Relaxed structures from a DFT study of N2O adsorbed on bare β-Ga2O3(010)

They can include metastable forms and reference structures, such as a clean host or a free molecule. Learned potentials proposed many of the starting structures, and made any amorphous part.

A slab (Ga48N2O73), relaxed in r2SCAN+rVV10 with the first 40 atoms held:
123
Lattice="11.595 0 0 -2.9132 11.8541 0 0 0 25" pbc="T T F"
O 1.456 0.069 5.014
O 7.253 0.069 5.014
O 1.499 3.641 5.036
O 7.296 3.641 5.036
O 4.134 3.983 5
O 9.931 3.983 5
O -1.263 7.878 5.001
O 4.535 7.878 5.001
O 1.372 8.219 5.035
O 7.17 8.219 5.035
O 1.415 11.791 5.014
O 7.213 11.791 5.014
Ga 1.415 1.8 5.404
Ga 7.213 1.8 5.404
Ga -0.049 4.481 5.366
Ga 5.748 4.481 5.366
Ga 2.92 7.38 5.366
Ga 8.718 7.38 5.366
Ga 1.456 10.06 5.404
Ga 7.253 10.06 5.404
Ga 4.34 0.983 6.488
Ga 10.137 0.983 6.488
Ga 3.006 4.064 6.47
Ga 8.803 4.064 6.47
Ga -0.135 7.796 6.471
Ga 5.663 7.796 6.471
Ga -1.469 10.877 6.488
Ga 4.329 10.877 6.488
O 0.099 5.854 6.574
O 5.896 5.854 6.574
O 2.772 6.006 6.574
O 8.57 6.006 6.574
O 0.068 2.008 6.723
O 5.866 2.008 6.723
O 2.818 2.07 6.684
O 8.616 2.07 6.684
O 0.053 9.79 6.684
O 5.85 9.79 6.684
O 2.803 9.852 6.723
O 8.6 9.852 6.723
O 1.494 0.002 8.085
O 4.291 0.003 8.089
O 10.091 0.01 8.099
O 1.556 3.879 8.131
O 7.356 3.879 8.125
O 4.184 4.072 8.058
O 9.981 4.074 8.056
O -1.314 7.792 8.06
O 4.48 7.787 8.059
O 1.312 7.981 8.128
O 7.104 7.983 8.126
O 4.379 11.851 8.091
Ga 1.324 1.908 8.25
Ga 7.125 1.905 8.247
Ga 0.004 4.923 8.195
Ga 5.803 4.921 8.194
Ga 2.862 6.934 8.196
Ga 8.66 6.945 8.191
Ga 1.547 9.951 8.244
Ga 7.34 9.957 8.243
Ga 8.795 4.027 9.546
Ga 5.663 7.832 9.549
Ga 4.32 1.011 9.601
Ga 10.114 1.016 9.623
Ga 3.002 4.015 9.55
Ga -0.132 7.839 9.552
Ga -1.451 10.849 9.594
Ga 4.349 10.849 9.607
O 0.144 1.853 9.745
O 5.943 1.854 9.74
O 2.77 2.054 9.662
O 8.562 2.054 9.667
O 0.04 5.936 9.706
O 2.832 5.924 9.709
O 5.829 5.927 9.71
O 8.627 5.938 9.703
O 0.103 9.804 9.671
O 5.9 9.799 9.673
O 2.73 9.996 9.738
O 8.531 9.985 9.733
O 1.493 3.849 11.125
O 4.254 3.918 11.078
O 7.302 3.865 11.104
O 10.055 3.947 11.051
O -1.391 7.943 11.088
O 4.408 7.933 11.076
O 1.367 7.996 11.115
O 7.165 7.994 11.123
O 10.015 0.05 11.22
O 4.225 0.074 11.222
O -1.358 11.773 11.218
O 4.438 11.773 11.233
Ga 7.122 1.87 11.334
Ga 5.782 4.942 11.31
Ga -0.015 4.952 11.304
Ga 2.885 6.903 11.308
Ga 8.685 6.899 11.31
Ga 1.56 9.99 11.328
Ga 7.349 9.978 11.315
Ga 1.277 1.861 11.351
Ga 4.364 1.456 12.421
Ga 2.903 4.127 12.39
Ga 8.721 4.12 12.374
Ga -0.031 7.718 12.394
Ga 5.754 7.714 12.392
Ga -1.494 10.375 12.396
Ga 4.297 10.394 12.433
Ga 10.131 1.327 12.537
O 8.618 2.289 12.727
O 0.16 1.892 12.819
O 5.978 1.949 12.795
O 2.815 2.289 12.77
O 8.668 5.85 12.781
O 2.868 5.858 12.782
O -0.001 5.99 12.785
O 5.79 5.987 12.786
O 5.838 9.546 12.784
O 0.048 9.554 12.774
O 2.68 9.906 12.802
O 8.473 9.942 12.802
O 9.789 0.172 14.37
N 7.835 11.618 14.957
N 8.717 11.247 15.53

A slab (Ga48N2O73), relaxed in r2SCAN+rVV10 with the first 40 atoms held:
123
Lattice="11.595 0 0 -2.9132 11.8541 0 0 0 25" pbc="T T F"
O 1.456 0.069 5.014
O 7.253 0.069 5.014
O 1.499 3.641 5.036
O 7.296 3.641 5.036
O 4.134 3.983 5
O 9.931 3.983 5
O -1.263 7.878 5.001
O 4.535 7.878 5.001
O 1.372 8.219 5.035
O 7.17 8.219 5.035
O 1.415 11.791 5.014
O 7.213 11.791 5.014
Ga 1.415 1.8 5.404
Ga 7.213 1.8 5.404
Ga -0.049 4.481 5.366
Ga 5.748 4.481 5.366
Ga 2.92 7.38 5.366
Ga 8.718 7.38 5.366
Ga 1.456 10.06 5.404
Ga 7.253 10.06 5.404
Ga 4.34 0.983 6.488
Ga 10.137 0.983 6.488
Ga 3.006 4.064 6.47
Ga 8.803 4.064 6.47
Ga -0.135 7.796 6.471
Ga 5.663 7.796 6.471
Ga -1.469 10.877 6.488
Ga 4.329 10.877 6.488
O 0.099 5.854 6.574
O 5.896 5.854 6.574
O 2.772 6.006 6.574
O 8.57 6.006 6.574
O 0.068 2.008 6.723
O 5.866 2.008 6.723
O 2.818 2.07 6.684
O 8.616 2.07 6.684
O 0.053 9.79 6.684
O 5.85 9.79 6.684
O 2.803 9.852 6.723
O 8.6 9.852 6.723
O 4.294 0.013 8.105
O 7.292 0.002 8.085
O 10.089 0.002 8.088
O 1.556 3.878 8.126
O 7.353 3.88 8.13
O 4.181 4.074 8.055
O 9.981 4.074 8.059
O -1.318 7.788 8.061
O 4.483 7.793 8.059
O 1.305 7.984 8.126
O 7.108 7.982 8.128
O -1.418 11.851 8.089
Ga 1.328 1.905 8.248
Ga 7.122 1.908 8.25
Ga 0.005 4.922 8.196
Ga 5.799 4.921 8.194
Ga 2.862 6.947 8.19
Ga 8.659 6.934 8.196
Ga 1.542 9.96 8.239
Ga 7.345 9.951 8.243
Ga 2.996 4.027 9.545
Ga -0.135 7.83 9.55
Ga 4.316 1.014 9.639
Ga 10.117 1.013 9.598
Ga 8.798 4.015 9.551
Ga 5.664 7.838 9.552
Ga -1.45 10.849 9.602
Ga 4.347 10.853 9.595
O 0.149 1.847 9.743
O 5.941 1.852 9.744
O 2.764 2.049 9.669
O 8.568 2.055 9.658
O 0.027 5.926 9.714
O 2.823 5.939 9.699
O 5.841 5.936 9.703
O 8.634 5.926 9.711
O 0.104 9.797 9.676
O 5.9 9.806 9.675
O 2.739 9.978 9.727
O 8.527 9.995 9.736
O 4.258 3.957 11.038
O 1.508 3.86 11.103
O 7.293 3.853 11.12
O 10.052 3.912 11.079
O -1.392 7.944 11.083
O 4.403 7.937 11.084
O 1.364 7.99 11.127
O 7.158 7.995 11.111
O 4.226 0.035 11.233
O 10.015 0.076 11.219
O -1.356 11.759 11.233
O 4.428 11.775 11.222
Ga 1.335 1.862 11.338
Ga -0.012 4.933 11.31
Ga 5.783 4.954 11.302
Ga 2.886 6.89 11.311
Ga 8.679 6.908 11.308
Ga 1.56 9.967 11.299
Ga 7.343 9.992 11.32
Ga 7.06 1.868 11.355
Ga 10.159 1.463 12.413
Ga 2.935 4.107 12.37
Ga 8.699 4.128 12.389
Ga -0.044 7.704 12.397
Ga 5.761 7.718 12.392
Ga -1.514 10.358 12.405
Ga 4.296 10.38 12.399
Ga 4.332 1.276 12.594
O 2.829 2.279 12.717
O 0.182 1.941 12.793
O 5.938 1.921 12.81
O 8.608 2.291 12.769
O 2.87 5.838 12.78
O 8.667 5.86 12.78
O -0.01 5.977 12.787
O 5.798 5.99 12.784
O 0.027 9.532 12.814
O 5.836 9.554 12.775
O 2.675 9.911 12.796
O 8.462 9.896 12.796
N 3.973 0.058 14.348
N 1.298 10.955 14.896
O 1.511 9.995 15.507

A slab (Ga48N2O73), relaxed in r2SCAN+rVV10 with the first 40 atoms held:
123
Lattice="11.595 0 0 -2.9132 11.8541 0 0 0 25" pbc="T T F"
O 1.456 0.069 5.014
O 7.253 0.069 5.014
O 1.499 3.641 5.036
O 7.296 3.641 5.036
O 4.134 3.983 5
O 9.931 3.983 5
O -1.263 7.878 5.001
O 4.535 7.878 5.001
O 1.372 8.219 5.035
O 7.17 8.219 5.035
O 1.415 11.791 5.014
O 7.213 11.791 5.014
Ga 1.415 1.8 5.404
Ga 7.213 1.8 5.404
Ga -0.049 4.481 5.366
Ga 5.748 4.481 5.366
Ga 2.92 7.38 5.366
Ga 8.718 7.38 5.366
Ga 1.456 10.06 5.404
Ga 7.253 10.06 5.404
Ga 4.34 0.983 6.488
Ga 10.137 0.983 6.488
Ga 3.006 4.064 6.47
Ga 8.803 4.064 6.47
Ga -0.135 7.796 6.471
Ga 5.663 7.796 6.471
Ga -1.469 10.877 6.488
Ga 4.329 10.877 6.488
O 0.099 5.854 6.574
O 5.896 5.854 6.574
O 2.772 6.006 6.574
O 8.57 6.006 6.574
O 0.068 2.008 6.723
O 5.866 2.008 6.723
O 2.818 2.07 6.684
O 8.616 2.07 6.684
O 0.053 9.79 6.684
O 5.85 9.79 6.684
O 2.803 9.852 6.723
O 8.6 9.852 6.723
O 4.294 0.01 8.099
O 7.291 0.003 8.085
O 10.089 0.002 8.088
O 1.557 3.879 8.125
O 7.353 3.88 8.132
O 4.183 4.074 8.056
O 9.981 4.074 8.058
O -1.319 7.787 8.06
O 4.483 7.792 8.059
O 1.305 7.982 8.126
O 7.109 7.982 8.129
O -1.418 11.85 8.092
Ga 1.328 1.905 8.247
Ga 0.006 4.922 8.195
Ga 5.8 4.923 8.195
Ga 2.862 6.946 8.191
Ga 8.658 6.933 8.197
Ga 1.543 9.957 8.24
Ga 7.346 9.951 8.244
Ga 7.122 1.909 8.251
Ga 2.996 4.027 9.545
Ga 8.8 4.014 9.55
Ga -0.137 7.83 9.55
Ga 4.316 1.018 9.624
Ga 10.117 1.013 9.599
Ga 5.663 7.841 9.552
Ga -1.449 10.849 9.608
Ga 4.348 10.85 9.593
O 0.147 1.85 9.742
O 5.94 1.855 9.746
O 2.764 2.053 9.665
O 8.568 2.057 9.658
O 0.029 5.926 9.712
O 2.826 5.938 9.7
O 5.839 5.938 9.705
O 8.629 5.924 9.711
O 0.104 9.797 9.676
O 5.9 9.805 9.672
O 2.738 9.978 9.726
O 8.527 9.996 9.739
O 4.259 3.953 11.044
O 7.284 3.847 11.13
O 1.505 3.862 11.103
O 10.049 3.915 11.079
O -1.392 7.935 11.078
O 4.402 7.941 11.085
O 1.365 7.992 11.128
O 7.16 7.999 11.116
O 4.216 0.04 11.213
O 10.02 0.076 11.22
O -1.358 11.767 11.236
O 4.437 11.778 11.215
Ga 1.328 1.866 11.337
Ga -0.014 4.936 11.31
Ga 5.781 4.958 11.304
Ga 2.885 6.892 11.31
Ga 8.678 6.906 11.309
Ga 1.554 9.971 11.299
Ga 7.353 9.993 11.326
Ga 7.063 1.863 11.359
Ga 10.159 1.461 12.417
Ga 2.93 4.111 12.371
Ga 8.697 4.127 12.39
Ga -0.048 7.708 12.395
Ga 5.759 7.725 12.394
Ga -1.503 10.385 12.434
Ga 4.295 10.392 12.403
Ga 4.33 1.289 12.555
O 2.828 2.281 12.715
O 0.179 1.948 12.794
O 5.946 1.876 12.829
O 8.607 2.289 12.77
O 2.87 5.842 12.78
O 8.664 5.858 12.781
O -0.009 5.98 12.786
O 5.795 5.996 12.785
O 0.031 9.533 12.81
O 5.835 9.561 12.773
O 8.471 9.906 12.802
O 2.665 9.953 12.796
O 3.693 0.111 14.294
N 1.416 11.186 14.944
N 1.972 10.47 15.593
